Relaxed crystal structures

TlV2SbO8 (Pnma), relaxed in HSE06:
{"group": "Pnma", "cell": {"a": 15.144, "b": 5.562, "c": 8.881}, "sites": [["Tl", "4c", 0.1097, 0.25, 0.0636], ["V", "4c", 0.2174, 0.25, 0.4677], ["V", "4c", 0.4857, 0.25, 0.7958], ["Sb", "4c", 0.3696, 0.25, 0.1569], ["O", "4c", 0.1322, 0.25, 0.3646], ["O", "4c", 0.3105, 0.25, 0.3547], ["O", "4c", 0.412, 0.25, 0.6667], ["O", "4c", 0.4377, 0.25, 0.9697], ["O", "8d", 0.0513, 0.5024, 0.7364], ["O", "8d", 0.2145, 0.5077, 0.5812]]}

BiMg2VO6 (Cmcm), relaxed in HSE06:
{"group": "Cmcm", "cell": {"a": 7.912, "b": 12.377, "c": 5.439}, "sites": [["Bi", "4c", 0, 0.0901, 0.25], ["Mg", "8g", 0.1919, 0.4101, 0.25], ["V", "4c", 0, 0.6987, 0.25], ["O", "8e", 0.1686, 0, 0], ["O", "8f", 0, 0.3822, 0.0076], ["O", "8g", 0.1722, 0.7763, 0.25]]}

BiMg2VO6 (Cmcm), relaxed in r2SCANh:
{"group": "Cmcm", "cell": {"a": 7.888, "b": 12.284, "c": 5.431}, "sites": [["Bi", "4c", 0, 0.0918, 0.25], ["Mg", "8g", 0.1918, 0.4113, 0.25], ["V", "4c", 0, 0.6982, 0.25], ["O", "8e", 0.1687, 0, 0], ["O", "8f", 0, 0.3834, 0.008], ["O", "8g", 0.1739, 0.7762, 0.25]]}

LuVO4 (C2/m), relaxed in HSE06:
{"group": "C2/m", "cell": {"a": 10.447, "b": 9.663, "c": 7.13, "beta": 102.99}, "sites": [["Lu", "4g", 0, 0.1937, 0], ["Lu", "4i", 0.2146, 0, 0.3734], ["V", "4h", 0, 0.252, 0.5], ["V", "4i", 0.2713, 0, 0.9049], ["O", "4i", 0.1426, 0, 0.0373], ["O", "4i", 0.2073, 0, 0.6688], ["O", "8j", 0.0485, 0.1571, 0.3177], ["O", "8j", 0.1275, 0.3485, 0.6021], ["O", "8j", 0.1425, 0.3561, 0.0334]]}

Pb3V2O8 (P21/c), relaxed in HSE06:
{"group": "P2_1/c", "cell": {"a": 7.493, "b": 6.446, "c": 9.451, "beta": 114.75}, "sites": [["Pb", "2a", 0, 0, 0], ["Pb", "4e", 0.3766, 0.109, 0.7846], ["V", "4e", 0.1979, 0.5203, 0.8999], ["O", "4e", 0.0387, 0.0459, 0.7273], ["O", "4e", 0.2366, 0.1919, 0.5211], ["O", "4e", 0.272, 0.7337, 0.0106], ["O", "4e", 0.323, 0.0294, 0.2858]]}

BiVO4 (Pbcn), relaxed in HSE06:
{"group": "Pbcn", "cell": {"a": 5.014, "b": 12.033, "c": 5.347}, "sites": [["Bi", "4c", 0, 0.1097, 0.25], ["V", "4c", 0, 0.3923, 0.25], ["O", "8d", 0.1441, 0.3092, 0.0459], ["O", "8d", 0.2426, 0.0349, 0.9123]]}

Ag2VO2(PO4) (C2/m), relaxed in HSE06:
{"group": "C2/m", "cell": {"a": 12.628, "b": 6.258, "c": 6.406, "beta": 88.67}, "sites": [["Ag", "8j", 0.1229, 0.242, 0.1278], ["V", "4i", 0.3857, 0, 0.4044], ["P", "4i", 0.1553, 0, 0.6534], ["O", "4i", 0.1046, 0, 0.8716], ["O", "4i", 0.2774, 0, 0.6654], ["O", "4i", 0.3077, 0, 0.2116], ["O", "4i", 0.4929, 0, 0.7033], ["O", "8j", 0.1193, 0.1976, 0.5299]]}

TlAgV2O6 (C2/c), relaxed in HSE06:
{"group": "C2/c", "cell": {"a": 10.93, "b": 10.501, "c": 5.855, "beta": 103.9}, "sites": [["Tl", "4e", 0, 0.2114, 0.25], ["Ag", "4e", 0, 0.6047, 0.25], ["V", "8f", 0.2166, 0.0808, 0.783], ["O", "8f", 0.128, 0.4167, 0.1495], ["O", "8f", 0.1629, 0.0093, 0.0188], ["O", "8f", 0.1599, 0.2234, 0.7318]]}

Ag3VO4 (C2/c), relaxed in HSEsol:
{"group": "C2/c", "cell": {"a": 10.212, "b": 4.946, "c": 10.098, "beta": 116.42}, "sites": [["Ag", "4a", 0, 0, 0], ["Ag", "8f", 0.2395, 0.4586, 0.097], ["V", "4e", 0, 0.5346, 0.25], ["O", "8f", 0.0921, 0.333, 0.3988], ["O", "8f", 0.1181, 0.268, 0.714]]}

V2O3(SeO4)2 (C2/c), relaxed in HSE06:
{"group": "C2/c", "cell": {"a": 15.373, "b": 5.616, "c": 10.128, "beta": 110.1}, "sites": [["V", "8f", 0.1205, 0.0883, 0.2995], ["Se", "8f", 0.1477, 0.3456, 0.6033], ["O", "4e", 0, 0.1217, 0.25], ["O", "8f", 0.0929, 0.4327, 0.135], ["O", "8f", 0.1025, 0.0882, 0.6264], ["O", "8f", 0.1444, 0.3466, 0.4384], ["O", "8f", 0.1426, 0.1221, 0.9024], ["O", "8f", 0.2433, 0.1614, 0.2919]]}
